Relaxed structures: amorphous SiO2/HfO2 with an oxide layer of 75% Sn and 25% Ta

Each slab has the added oxide between SiO2 below and HfO2 above. Learned potentials melted, quenched and relaxed it. DFT then relaxed only its middle, for up to 12 steps.

A slab (Hf24O113Si24Sn6Ta2), relaxed in r2SCAN:
169
Lattice="10.5 0 0 0 10.5 0 0 0 29" pbc="T T F"
O 8.124 0.929 5.014
O 9.106 3.44 5.214
O 7.974 6.078 5.158
O 7.489 8.835 5.231
O 5.513 0.102 5.327
O 0.269 1.223 5.286
Si 9.298 1.867 5.652
Si 7.098 10.354 5.676
O 2.879 0.58 5.826
O 4.642 2.486 5.919
Si 8.251 4.642 5.936
Si 7.268 7.373 5.911
O 5.643 7.14 5.951
O 6.774 4.021 6.136
O 1.047 9.253 6.09
Si 1.318 0.357 6.206
Si 4.408 0.924 6.21
O 4.247 4.987 6.173
O 2.831 7.26 6.27
Si 5.257 3.793 6.605
Si 4.265 6.544 6.593
Si 1.547 7.996 6.997
O 7.22 0.104 7.287
O 9.171 1.807 7.272
O 9.016 5.047 7.326
O 0.276 7.023 7.279
O 8.074 7.434 7.345
O 1.049 0.831 7.743
O 4.71 0.629 7.8
Si 9.333 6.546 7.899
O 5.75 8.758 8.104
O 5.366 3.629 8.218
O 4.401 6.579 8.215
Si 6.03 10.327 8.341
Si 10.263 1.562 8.424
O 2.059 8.61 8.404
O 0.309 3.013 8.823
O 2.837 3.448 8.777
Si 4.989 7.759 9.155
Si 4.369 3.442 9.498
O 9.604 6.53 9.492
O 9.576 0.974 9.749
Si 1.559 3.368 9.737
O 6.381 0.06 9.87
Si 2.252 8.615 10
O 3.873 8.529 10.105
O 6.029 7.081 10.167
O 5.001 2.179 10.309
O 1.08 4.827 10.303
Si 0.363 6.237 10.461
O 1.579 7.246 10.499
O 4.301 4.537 10.71
O 1.47 9.731 10.911
Si 6.114 1.221 10.976
O 1.876 2.651 11.133
Si 9.197 1.646 11.214
O 7.584 1.813 11.293
O 9.786 3.068 11.624
O 9.657 8.54 11.582
Si 6.185 7.088 11.772
O 10.245 6.059 11.976
O 7.712 6.578 11.998
Si 0.26 9.687 12.04
O 9.888 0.534 12.207
O 5.545 0.61 12.346
Si 4.091 4.899 12.299
O 6.113 8.582 12.312
Si 9.122 7.229 12.351
Hf 0.924 3.914 12.452
O 5.082 6.176 12.504
O 2.534 5.154 12.639
Si 5.814 9.82 13.291
O 4.548 3.799 13.453
O 0.877 9.299 13.5
O 9.198 7.491 13.945
O 1.688 2.77 14.049
O 10.201 4.324 14.145
O 4.426 9.55 14.084
O 7.123 9.934 14.235
O 7.321 5.484 14.916
Sn 3.443 3.301 15.014
O 6.967 2.004 15.065
Sn 9.253 5.788 15.094
Sn 0.206 8.61 15.214
O 9.841 1.221 15.432
O 3.675 1.478 15.604
Sn 0.231 2.933 15.557
Sn 8.004 0.438 15.663
Sn 6.931 3.772 15.768
O 0.301 6.731 15.824
Hf 3.694 10.109 15.771
O 9.077 9.239 16.218
O 1.843 9.277 16.249
O 5.004 4.004 16.285
O 1.889 3.834 16.398
O 9.02 4.051 16.372
O 5.427 9.597 16.65
O 7.682 0.372 17.751
O 7.037 2.932 17.911
O 0.186 2.742 18.003
O 7.14 5.369 18.127
O 0.109 8.008 18.134
O 3.629 8.007 18.101
O 3.514 10.487 18.118
O 3.488 2.793 18.213
O 3.421 5.222 18.178
O 0.147 10.495 18.223
O 0.176 5.179 18.273
O 7.002 8.297 18.286
Hf 5.215 3.966 18.41
Ta 5.207 9.089 18.433
Hf 1.773 9.185 18.414
Hf 8.933 9.215 18.362
Ta 1.835 3.949 18.468
Hf 8.857 4.054 18.459
Hf 7.162 1.385 19.466
Hf 0.081 1.361 19.626
Hf 3.562 1.353 19.623
Hf 7.093 6.676 19.648
Hf 0.091 6.641 19.661
Hf 3.551 6.578 19.657
O 5.381 2.417 19.773
O 8.825 2.519 19.789
O 1.789 2.55 19.893
O 1.857 7.731 19.902
O 5.281 7.692 19.92
O 8.849 7.736 19.857
O 5.448 10.415 19.876
O 1.857 5.163 20.107
O 5.297 5.188 20.062
O 8.837 5.25 20.112
O 1.869 10.494 20.095
O 8.783 10.479 20.061
O 0.091 1.093 21.75
O 3.591 1.1 21.746
O 7.091 1.1 21.748
O 0.094 6.343 21.754
O 3.591 6.351 21.751
O 7.09 6.352 21.754
O 0.093 3.817 21.944
O 3.592 3.825 21.947
O 7.095 3.826 21.942
O 0.091 9.067 21.935
O 3.592 9.073 21.949
O 7.091 9.074 21.947
Hf 1.841 4.938 22.236
Hf 5.343 4.942 22.232
Hf 8.845 4.94 22.235
Hf 1.84 10.187 22.228
Hf 5.341 10.19 22.234
Hf 8.842 10.189 22.229
Hf 0.091 2.349 23.335
Hf 3.59 2.352 23.332
Hf 7.092 2.356 23.331
Hf 0.092 7.604 23.333
Hf 3.591 7.602 23.338
Hf 7.091 7.605 23.338
O 1.84 1.057 23.7
O 5.338 1.062 23.703
O 8.84 1.059 23.702
O 1.844 6.31 23.708
O 5.34 6.311 23.706
O 8.842 6.311 23.707
O 1.839 3.499 23.764
O 5.344 3.502 23.756
O 8.842 3.501 23.761
O 1.836 8.752 23.759
O 5.342 8.753 23.766
O 8.845 8.754 23.758

A slab (Hf24O113Si24Sn6Ta2), relaxed in r2SCAN:
169
Lattice="10.5 0 0 0 10.5 0 0 0 29" pbc="T T F"
O 7.371 4.934 5.034
O 4.651 5.591 5.005
O 2.756 3.813 5.242
O 6.246 7.569 5.22
O 1.428 1.684 5.281
O 9.384 2.866 5.275
O 9.777 0.232 5.545
Si 6.162 5.963 5.523
O 4.251 1.66 5.707
Si 10.389 1.69 5.849
Si 3.29 5.213 5.824
O 2.093 6.323 5.836
O 6.211 10.37 5.846
Si 2.782 2.344 5.929
O 6.855 2.518 5.885
Si 8.045 3.649 5.862
O 8.3 8.687 5.994
O 0.492 8.458 6.184
Si 6.706 8.83 6.166
Si 5.757 1.38 6.321
Si 9.676 9.382 6.429
Si 1.117 7.121 6.875
O 6.214 5.723 7.128
O 8.59 4.231 7.302
O 3.717 4.89 7.354
O 10.267 6.33 7.361
O 10.495 1.789 7.481
O 2.528 2.356 7.548
O 6.161 8.542 7.663
O 5.701 1.542 7.933
O 9.468 9.701 7.999
Si 9.78 4.975 8.127
O 2.06 7.514 8.146
O 0.676 4.146 8.165
Si 5.046 5.304 8.16
Si 1.121 2.605 8.322
O 3.832 9.242 8.376
Si 5.08 8.256 8.788
O 5.503 4.009 9.043
O 4.739 6.671 8.965
Si 2.387 8.858 9.006
O 1.285 10.055 9.017
Si 5.878 2.44 9.264
Si 10.185 9.883 9.412
O 9.184 5.179 9.591
O 7.406 2.324 9.861
O 1.398 2.469 9.921
O 9.351 0.528 10.192
O 4.906 1.686 10.339
O 5.401 8.638 10.338
O 10.179 8.557 10.306
O 2.722 8.499 10.568
Si 8.115 1.29 10.911
O 2.615 4.747 11.096
Si 1.701 3.38 11.257
Si 4.143 8.633 11.375
O 6.875 0.378 11.492
Sn 9.339 5.145 11.515
Si 5.333 0.865 11.67
O 8.679 6.988 11.776
Si 10.009 7.883 11.768
O 0.29 3.851 11.923
O 0.642 6.667 11.869
O 4.315 10.118 12.068
O 8.729 2.027 12.196
O 2.599 2.438 12.234
Sn 2.473 6.189 12.436
O 4.032 7.41 12.429
O 7.813 4.576 12.63
O 5.131 1.903 12.903
O 10.127 8.899 12.965
Si 3.691 2.483 13.415
O 0.47 1.163 13.455
Si 9.499 1.771 13.605
O 3.905 3.945 14.05
O 2.292 9.176 14.092
O 8.816 0.402 14.311
O 2.185 5.816 14.33
O 5.769 9.807 14.341
Hf 0.477 9.906 14.432
Sn 8.114 4.585 14.536
O 3.276 1.435 14.613
O 9.294 3.021 14.606
Sn 3.897 10.01 14.724
O 8.82 6.357 15.062
Si 2.805 4.546 15.155
Sn 7.234 0.064 15.371
O 1.748 3.372 15.457
O 6.886 4.574 16.02
O 10.45 8.476 15.969
O 0.649 0.532 16.162
O 6.897 1.656 16.344
O 7.609 8.902 16.37
Hf 2.131 1.661 16.518
O 3.554 4.912 16.527
Ta 9.027 7.53 16.516
O 3.557 10.419 16.616
Sn 7.06 3.284 17.475
O 9.48 6.132 17.859
O 5.062 3.119 17.999
O 9.08 3.326 18.027
O 1.827 3.135 18.066
O 5.293 5.727 18.342
O 5.494 8.522 18.306
O 8.974 8.489 18.342
O 1.972 8.61 18.307
O 8.96 0.469 18.369
O 1.967 0.631 18.404
O 5.513 0.483 18.49
Ta 3.789 4.651 18.453
O 1.973 5.664 18.462
Hf 0.225 4.485 18.571
Hf 3.781 9.715 18.626
Hf 0.261 9.746 18.672
Hf 7.186 9.727 18.746
O 7.122 2.901 19.494
Hf 5.331 1.932 19.823
Hf 8.941 1.904 19.768
Hf 5.518 7.081 19.823
Hf 1.995 7.194 19.826
Hf 1.935 1.984 19.887
O 3.626 3.174 19.939
Hf 8.928 7.038 19.872
O 0.172 3.07 20.039
O 0.215 8.293 20.087
O 3.735 8.266 20.088
O 7.242 8.336 20.144
O 0.081 5.708 20.247
O 0.233 0.524 20.272
O 7.263 0.549 20.34
O 3.668 0.561 20.283
O 3.713 5.758 20.26
O 7.289 5.851 20.276
O 8.964 1.69 21.949
O 1.96 1.689 21.957
O 5.455 1.687 21.951
O 1.961 6.937 21.953
O 5.458 6.938 21.953
O 8.961 6.941 21.951
O 1.959 4.415 22.147
O 5.456 4.416 22.142
O 8.958 4.418 22.144
O 1.961 9.664 22.145
O 5.457 9.666 22.149
O 8.96 9.67 22.145
Hf 0.212 0.286 22.438
Hf 3.708 0.284 22.442
Hf 7.208 0.283 22.436
Hf 0.208 5.535 22.437
Hf 3.707 5.536 22.438
Hf 7.207 5.535 22.436
Hf 5.456 2.95 23.532
Hf 8.958 2.949 23.532
Hf 1.958 2.951 23.539
Hf 1.959 8.2 23.536
Hf 5.458 8.199 23.537
Hf 8.96 8.202 23.533
O 0.209 1.66 23.908
O 3.709 1.661 23.911
O 7.209 1.66 23.902
O 0.209 6.912 23.905
O 3.708 6.91 23.908
O 7.21 6.911 23.905
O 0.206 4.101 23.962
O 3.708 4.103 23.964
O 7.205 4.1 23.958
O 0.209 9.353 23.963
O 3.707 9.351 23.969
O 7.209 9.351 23.962

A slab (Hf24O113Si24Sn6Ta2), relaxed in r2SCAN:
169
Lattice="10.5 0 0 0 10.5 0 0 0 30" pbc="T T F"
O 0.847 8.879 5.421
O 0.932 1.259 5.636
O 0.265 6.257 5.748
O 2.784 7.264 5.763
Si 1.23 7.497 6.191
O 1.045 3.868 6.341
Si 0.783 10.255 6.272
O 8.918 4.305 6.41
O 5.348 8.243 6.373
O 4.71 5.647 6.501
Si 4.135 7.156 6.62
Si 10.377 4.962 6.654
Si 1.398 2.364 6.765
O 9.794 10.191 6.868
O 8.168 1.87 6.991
O 2.973 2.084 7.067
O 4.761 0.127 7.157
O 6.418 3.913 7.188
O 2.071 10.156 7.29
Si 7.937 3.423 7.365
Si 5.804 9.42 7.441
O 7.31 9.97 7.373
Si 8.584 0.428 7.615
Si 3.33 0.616 7.697
Si 5.347 4.935 7.816
O 1.03 7.616 7.82
O 0.608 2.029 8.146
O 10.328 5.417 8.217
O 3.703 7.353 8.179
O 4.253 4.157 8.726
O 5.888 6.121 8.838
O 8.192 3.64 8.938
O 5.713 8.797 8.945
Si 0.256 6.779 8.985
O 9.165 0.664 9.137
Si 4.938 7.411 9.235
O 3.46 0.611 9.304
Si 0.004 1.549 9.574
O 3.502 4.961 9.685
O 9.341 7.274 9.666
O 1.329 6.808 10.168
O 1.178 0.829 10.467
O 10.053 2.828 10.467
Si 8.595 3.552 10.491
Si 2.793 1.094 10.703
O 4.715 7.345 10.807
O 8.389 5.069 10.927
O 3.047 2.677 11.004
Si 8.737 6.618 11.044
Si 3.136 4.269 11.183
O 7.403 7.393 11.524
O 7.745 2.758 11.604
O 1.729 4.893 11.718
Si 1.083 6.398 11.707
Si 5.871 7.834 11.846
O 5.835 9.436 11.822
O 3.538 0.263 11.909
O 10.001 6.533 12.079
O 4.229 4.797 12.281
O 5.794 1.509 12.534
Si 5.022 0.099 12.609
O 1.762 7.439 12.711
Sn 9.801 9.714 12.849
Si 7.359 1.832 12.864
O 8.262 0.565 13.144
O 5.318 7.118 13.191
O 0.852 0.39 13.544
Si 4.423 5.813 13.531
O 5.23 10.07 14.138
O 7.391 2.65 14.368
O 3.081 6.082 14.431
Si 2.044 0.226 14.55
O 3.235 1.311 14.501
O 8.405 5.751 14.57
O 5.235 5.077 14.739
Sn 1.43 7.382 14.662
O 10.225 8.576 14.846
O 2.557 9.127 14.796
O 7.538 8.584 15.213
Hf 7.077 4.751 15.481
O 9.343 1.255 15.738
Ta 6.015 9.457 15.741
Si 7.869 1.874 15.818
O 2.599 3.663 15.797
Sn 8.922 7.242 15.859
O 0.297 6.308 15.984
O 4.747 8.103 16.027
O 1.67 0.368 16.206
O 6.789 0.767 16.347
Hf 3.567 5.205 16.339
Sn 3.607 2.024 16.372
O 2.498 7.12 16.625
O 4.273 0.052 16.654
O 5.052 3.52 16.706
O 7.724 3.235 16.75
O 7.169 6.266 16.821
Ta 3.099 9.032 16.849
Sn 10.401 0.206 17.062
O 9.54 7.763 17.785
O 6.532 8.939 17.806
O 1.421 8.985 17.931
O 2.564 2.216 18.086
O 2.249 5.048 18.089
O 4.703 5.598 18.107
Hf 0.908 6.816 18.064
O 10.471 1.805 18.311
O 8.909 10.282 18.252
O 10.218 5.114 18.401
O 4.098 8.525 18.401
O 5.003 1.639 18.46
Sn 6.118 3.382 18.462
Hf 6.139 7.011 18.535
Hf 1.013 3.496 18.734
Hf 6.381 0.152 18.871
O 7.408 1.997 19.126
O 7.147 4.933 19.098
Hf 9.044 8.753 19.73
Hf 3.548 5.335 19.839
O 2.277 6.991 19.766
O 7.692 7.213 19.807
Hf 9.161 1.396 19.872
Hf 3.51 1.74 19.87
Hf 8.915 5.419 19.89
O 2.389 0.122 19.992
Hf 3.141 8.846 20.08
O 4.911 3.583 20.177
O 9.967 3.416 20.283
O 2.301 3.522 20.254
O 4.946 6.871 20.325
O 10.213 7.025 20.257
O 7.684 10.245 20.302
O 4.94 10.367 20.305
O 10.293 10.303 20.414
O 3.822 1.697 21.978
O 9.069 1.695 21.974
O 3.817 5.189 21.98
O 9.066 5.189 21.982
O 3.82 8.688 21.981
O 9.068 8.686 21.98
O 1.094 1.691 22.175
O 6.346 1.69 22.17
O 1.092 5.19 22.183
O 6.343 5.189 22.177
O 1.094 8.688 22.178
O 6.344 8.689 22.175
Hf 5.228 3.439 22.463
Hf 10.479 3.44 22.467
Hf 5.229 6.937 22.464
Hf 10.479 6.939 22.47
Hf 5.232 10.44 22.464
Hf 10.482 10.44 22.461
Hf 2.566 1.69 23.562
Hf 7.816 1.69 23.558
Hf 2.565 5.188 23.567
Hf 7.814 5.188 23.565
Hf 2.565 8.688 23.565
Hf 7.814 8.688 23.563
O 3.857 3.439 23.936
O 9.108 3.438 23.939
O 3.857 6.939 23.935
O 9.106 6.939 23.94
O 3.859 10.442 23.933
O 9.108 10.442 23.928
O 1.417 3.438 23.994
O 6.667 3.438 23.988
O 1.416 6.941 23.998
O 6.666 6.94 23.99
O 1.419 10.441 23.988
O 6.669 10.441 23.988
